Relaxed structures: Ba0.5Pb0.5Hf0.25Sn0.75O3/LaScO3 on Ba0.5Pb0.5Hf0.25Sn0.75O3(001)

Each layer is strained to the substrate's lattice, and an alloy is one ordered cell. In a superlattice, the layers' middles were held while the interfaces relaxed.

Bulk Ba0.5Pb0.5Hf0.25Sn0.75O3, strained in its (001) plane, started from a⁻a⁻c⁻ tilts (Ba0.5Pb0.5Hf0.25Sn0.75O3), relaxed in r2SCAN:
{"group": "P-1", "cell": {"a": 5.816, "b": 5.816, "c": 8.268, "alpha": 90.08, "beta": 90.09, "gamma": 90.0}, "sites": [["Ba", "2i", 0.0043, 0.5039, 0.2482], ["Hf", "1a", 0, 0, 0], ["O", "2i", 0.0264, 0.985, 0.7475], ["O", "2i", 0.2225, 0.2781, 0.5017], ["O", "2i", 0.2437, 0.7414, 0.0117], ["O", "2i", 0.2547, 0.2477, 0.9982], ["O", "2i", 0.2825, 0.7821, 0.4869], ["O", "2i", 0.487, 0.5398, 0.7479], ["Pb", "2i", 0.4769, 0.9714, 0.7441], ["Sn", "1b", 0, 0, 0.5], ["Sn", "1e", 0.5, 0.5, 0], ["Sn", "1h", 0.5, 0.5, 0.5]]}

Bulk LaScO3, strained in its (001) plane, started from a⁻a⁻c⁺ tilts (LaScO3), relaxed in r2SCAN:
{"group": "Pnma", "cell": {"a": 5.816, "b": 8.007, "c": 5.816}, "sites": [["La", "4c", 0.0418, 0.75, 0.4916], ["O", "4c", 0.0337, 0.25, 0.1007], ["O", "8d", 0.2044, 0.0523, 0.7061], ["Sc", "4a", 0, 0, 0]]}

Bulk LaScO3, strained in its (001) plane, started from a⁻a⁻c⁻ tilts (LaScO3), relaxed in r2SCAN:
{"group": "C2/c", "cell": {"a": 9.846, "b": 5.816, "c": 5.816, "beta": 125.46}, "sites": [["La", "4e", 0, 0.2446, 0.75], ["O", "4e", 0, 0.1638, 0.25], ["O", "8f", 0.2101, 0.4478, 0.1585], ["Sc", "4d", 0.25, 0.25, 0.5]]}

A superlattice of the two layers (5 Ba, 3 Hf, 13 La, 72 O, 6 Pb, 13 Sc and 8 Sn atoms), relaxed in r2SCAN:
120
Lattice="5.816 0 0 0 5.816 0 -0.0322 0.0338 48.7588" pbc="T T T"
Hf 5.78 0.048 0.019
Sc 2.914 2.938 -0.004
O 4.12 1.188 0.098
O 4.64 4.104 0.182
O 2.931 2.906 2.104
Pb 5.48 3.033 2.141
O 0.143 5.773 2.082
Ba 2.887 5.816 2.121
O 4.45 4.278 4
Sn 0.013 0.028 4.146
O 4.32 1.407 4.097
Sn 2.845 2.902 4.145
O 1.453 1.446 4.307
O 1.5 4.413 4.251
Ba 2.888 0.028 6.215
O 3.16 2.997 6.188
Pb 5.639 3.074 6.163
O 5.684 5.657 6.193
O 1.492 1.43 8.17
Hf 5.804 0.012 8.268
O 4.363 1.493 8.283
Sn 2.896 2.92 8.268
O 1.43 4.347 8.253
O 4.301 4.411 8.366
Ba 2.916 5.806 10.32
O 0.073 0.169 10.356
Pb 0.151 2.79 10.384
O 2.662 2.848 10.352
O 4.531 4.191 12.294
Sn 5.798 0.018 12.402
O 4.181 1.312 12.388
Sn 2.89 2.926 12.402
O 1.6 4.541 12.417
O 1.249 1.662 12.511
Pb 5.63 3.063 14.421
O 5.708 5.684 14.449
Ba 2.865 0.046 14.484
O 3.119 3.005 14.452
O 1.477 1.431 16.402
O 1.41 4.353 16.442
Hf -0.008 0.06 16.538
Sn 2.853 2.929 16.549
O 4.318 1.472 16.616
O 4.334 4.358 16.691
Pb 5.759 3.132 18.546
Ba 2.886 0.026 18.607
O 2.571 2.949 18.634
O 0.183 5.738 18.621
O 4.512 4.242 20.349
O 4.196 1.332 20.467
Sn 5.786 0.045 20.684
Sn 2.924 2.96 20.67
O 1.373 1.558 20.995
O 1.66 4.606 20.971
O 3.269 2.806 22.671
O 5.324 5.819 22.668
La 2.876 0.261 22.768
Pb 0.033 2.977 22.767
O 1.214 1.726 24.396
O 1.8 4.754 24.401
Sc 2.881 2.959 24.73
Sc 0.013 5.806 24.723
O 4.088 1.218 25.055
O 4.601 4.144 25.146
O 0.54 0.219 26.728
La 5.752 2.684 26.718
O 2.311 3.137 26.727
La 2.931 5.617 26.703
O 4.087 1.227 28.299
O 4.601 4.122 28.317
Sc 5.786 0.028 28.731
Sc 2.89 2.945 28.731
O 1.176 1.751 29.146
O 1.685 4.66 29.153
La 2.826 0.276 30.735
O 3.465 2.742 30.739
La 0.022 3.182 30.73
O 5.2 5.654 30.739
O 1.167 1.753 32.327
O 1.677 4.661 32.327
Sc 5.784 0.034 32.746
Sc 2.876 2.942 32.746
O 4.075 1.223 33.164
O 4.585 4.131 33.164
O 0.554 0.23 34.747
La 5.735 2.699 34.747
O 2.29 3.138 34.747
La 2.925 5.607 34.747
O 4.075 1.223 36.331
O 4.585 4.131 36.331
Sc 5.784 0.034 36.749
Sc 2.876 2.942 36.749
O 1.167 1.753 37.167
O 1.677 4.661 37.167
La 2.827 0.277 38.751
O 3.462 2.746 38.751
La 0.017 3.185 38.751
O 5.198 5.654 38.751
O 1.167 1.754 40.332
O 1.674 4.663 40.333
Sc 5.783 0.037 40.746
Sc 2.874 2.945 40.748
O 4.077 1.229 41.175
O 4.58 4.138 41.174
O 0.551 0.237 42.747
O 2.285 3.141 42.745
La 5.731 2.703 42.752
La 2.924 5.609 42.753
O 4.592 4.124 44.349
O 4.057 1.21 44.365
Sc 2.854 2.951 44.748
Sc -0.019 5.846 44.734
O 1.682 4.678 45.145
O 1.147 1.762 45.166
La 2.841 0.285 46.745
O 3.399 2.803 46.732
O 5.263 5.662 46.749
La -0.027 3.165 46.769
O 1.242 1.638 48.338
O 1.606 4.612 48.371
